Relaxed surfaces of GaAg2O4 (I41/amd)

Miller indices refer to the conventional cell with roughly a = 6.0 Å, c = 9.6 Å. A slab's termination, or an adsorbate's site, needn't be the most stable one. Unless it was free, the lattice is the bulk crystal's, which may come from another functional.

A (105) slab (24 Ag, 12 Ga and 48 O atoms), relaxed in r2SCAN with the first 33 atoms held:
84
Lattice="5.8927 0 0 -2.9464 15.65 0 0 0 26.8059" pbc="T T F"
O 1.473 0.358 11.166
Ga 4.42 5.002 11.178
O 4.42 0.532 11.651
O 0.052 8.308 11.668
O 2.894 8.308 11.668
Ag 1.473 6.834 11.923
O 0.052 5.36 12.178
O 2.894 5.36 12.178
O -1.473 13.136 12.196
Ga -1.473 8.666 12.669
O 1.473 13.31 12.68
Ag 1.473 4.061 12.918
Ag 0 11.886 12.918
Ag 2.946 11.886 12.918
O -1.473 10.461 13.155
Ga 1.473 15.105 13.166
O 1.473 10.635 13.64
O 0.052 2.761 13.657
O 2.894 2.761 13.657
Ag 1.473 1.287 13.912
O 4.42 7.589 14.184
O -2.894 15.463 14.167
O -0.052 15.463 14.167
Ga 4.42 3.119 14.658
O 1.473 7.763 14.669
Ag 0 6.339 14.906
Ag 2.946 6.339 14.906
Ag -1.473 14.164 14.906
O 4.42 4.914 15.144
Ga 1.473 9.558 15.155
O 1.473 5.088 15.628
O -0.052 12.864 15.646
O 2.999 12.864 15.646
O 0.216 3.498 7.514
O 2.73 3.498 7.514
Ag 4.42 2.398 7.707
O -0.091 0.939 7.831
O 3.037 0.939 7.831
Ga 1.473 1.926 7.895
O 1.473 8.485 8.463
Ga 1.473 4.318 8.605
O -1.473 8.733 8.718
Ag 1.473 15.293 8.822
Ag -0.016 7.32 9.013
Ag 2.963 7.32 9.013
O 1.473 5.955 9.298
O 4.42 6.01 9.606
Ga -1.473 10.288 9.632
O 0.042 13.955 9.618
O 2.904 13.955 9.618
O 1.473 2.782 9.791
Ag 1.473 12.516 9.878
O 0.078 10.988 10.151
O 2.869 10.988 10.151
O 4.42 3.223 10.64
Ga -1.473 14.209 10.649
Ag -0.007 1.766 10.896
Ag 2.954 1.766 10.896
Ag 1.473 9.657 10.948
Ag -1.473 11.363 15.966
O 4.42 2.081 16.183
O -0.021 9.858 16.2
O 2.967 9.858 16.2
O 1.473 2.276 16.733
Ga 1.473 13.274 16.663
Ag 0.015 0.853 16.836
Ag 2.931 0.853 16.836
Ag -1.473 8.559 16.925
O 1.473 15.115 17.004
Ga 1.473 4.131 17.244
O -1.473 15.358 17.457
O -0.071 7.246 17.708
O 3.017 7.246 17.708
Ag 4.42 5.699 18.024
Ga 1.473 8.044 18.192
O 1.473 12.275 18.211
O -0.025 4.324 18.271
O 2.971 4.324 18.271
O -1.473 12.291 18.575
Ag 4.42 2.621 18.658
Ag -0.012 11.009 18.802
Ag 2.959 11.009 18.802
O 1.473 9.601 19.077
O -1.473 9.814 19.333

A (103) slab (32 Ag, 16 Ga and 64 O atoms), relaxed in r2SCAN with the first 50 atoms held:
112
Lattice="10.7102 0 0 3.2422 11.3307 0 0 0 26.4906" pbc="T T F"
O 9.867 0.187 11.199
O 5.293 3.082 11.226
O 10.706 3.12 11.199
O 11.488 5.852 11.199
O 6.914 8.748 11.226
O 12.327 8.786 11.199
Ga 7.076 2.572 11.356
Ga 8.698 8.237 11.356
Ag 3.588 2.038 11.734
Ag 4.399 4.871 11.734
Ag 9.754 4.871 11.734
Ag 5.209 7.703 11.734
Ag 6.02 10.536 11.734
Ag 11.375 10.536 11.734
Ga 10.81 1.504 12.112
Ga 12.432 7.169 12.112
O 1.883 0.993 12.242
O 3.504 6.659 12.242
O 7.181 0.955 12.269
O 8.02 3.889 12.269
O 8.802 6.621 12.269
O 9.641 9.554 12.269
O 2.948 3.753 12.684
O 4.569 9.419 12.684
Ag 7.322 5.566 13.245
Ag 8.943 11.232 13.245
O 10.076 1.714 13.807
O 11.697 7.379 13.807
O 5.003 1.579 14.222
O 5.843 4.512 14.222
O 11.14 4.474 14.249
O 6.624 7.244 14.222
O 12.761 10.139 14.249
O 7.464 10.177 14.222
Ga 2.213 3.964 14.379
Ga 3.834 9.629 14.379
Ag 3.27 0.597 14.757
Ag 8.625 0.597 14.757
Ag 9.435 3.429 14.757
Ag 4.891 6.262 14.757
Ag 10.246 6.262 14.757
Ag 11.056 9.095 14.757
Ga 5.947 2.895 15.134
Ga 7.568 8.561 15.134
O 2.318 2.347 15.291
O 7.73 2.385 15.264
O 3.157 5.28 15.291
O 3.939 8.012 15.291
O 9.351 8.05 15.264
O 4.778 10.946 15.291
Ag 6.796 2.65 7.333
O 10.54 4.675 7.944
O 6.528 7.388 8.038
O 7.3 10.107 8.041
O 12.155 10.284 7.959
O 4.87 1.7 8.057
O 5.671 4.48 8.053
O 10.089 1.703 8.334
O 11.665 7.394 8.328
Ag 4.021 3.453 8.544
Ag 5.698 9.09 8.534
Ag 8.371 0.637 8.794
Ga 1.063 1.214 8.777
Ag 9.198 3.527 8.788
Ag 9.939 6.348 8.763
Ga 2.642 6.919 8.779
Ag 10.752 9.187 8.77
Ga 4.786 0.123 8.993
Ga 6.428 5.862 8.992
O 2.227 2.533 9.098
O 2.971 5.186 9.093
O 3.878 8.167 9.102
O 4.657 10.829 9.11
O 8.262 5.295 9.171
O 9.882 10.966 9.176
O 9.336 8.055 9.642
O 7.771 2.374 9.663
Ag 1.501 4.17 10.182
Ag 3.156 9.82 10.18
O 4.198 0.333 10.768
O 5.82 5.994 10.768
O 8.826 5.134 15.723
O 10.446 10.804 15.723
Ag 0.813 1.297 16.309
Ag 2.399 6.978 16.31
O 5.253 3.094 16.828
O 6.93 8.743 16.849
O 4.761 0.172 17.319
O 6.384 5.832 17.315
O 10.053 0.281 17.397
O 10.797 2.934 17.393
O 11.609 5.969 17.381
O 12.388 8.631 17.388
Ga 8.237 5.344 17.498
Ga 9.838 10.936 17.499
Ag 3.826 1.94 17.703
Ga 1.251 4.253 17.714
Ag 4.653 4.83 17.696
Ag 5.513 7.611 17.721
Ga 2.914 9.879 17.711
Ag 6.326 10.45 17.728
Ag 9.003 2.015 17.946
Ag 10.568 7.708 17.956
O 2.935 3.764 18.156
O 4.601 9.404 18.162
O 7.353 0.988 18.437
O 8.154 3.767 18.434
O 8.965 6.691 18.45
O 2.483 0.792 18.547
O 4.11 6.514 18.531
O 9.738 9.41 18.453
Ag 6.228 2.817 19.158
